Relaxed structures: Au5Sn with Pd on 8 of 20 Au sites and In on 2 of 4 Sn sites

The cell and atoms relaxed within their starting symmetry. The learned potential PET-MAD chose the sites of any additives.

The crystal (Au12In2Pd8Sn2), relaxed in r2SCAN:
24
Lattice="7.4439 0.0313 -0.115 0.7497 7.4222 -0.1386 3.2594 2.9411 7.3279" pbc="T T T"
Sn 7.739 3.756 -0.152
Pd 6.353 1.287 -0.106
Pd 2.54 2.371 1.085
Au 5.162 3.614 1.104
Pd 6.703 6.123 1.114
Au 1.864 7.316 1.056
Au 4.764 1.03 2.348
Au 7.457 2.238 2.346
Pd 8.885 4.736 2.255
Au 4.032 5.943 2.342
Au 6.291 4.559 3.532
Sn 7.922 7.067 3.507
Pd 2.946 8.275 3.529
In 3.572 3.314 3.561
Au 5.148 6.951 4.726
Pd 6.666 9.352 4.653
Au 8.503 3.216 4.777
Pd 2.578 5.679 4.85
Au 4.763 4.26 5.99
Au 7.405 5.551 6
Pd 8.865 8.03 5.959
Au 3.979 9.254 5.997
In 7.812 10.343 7.1
Au 6.236 7.892 7.181
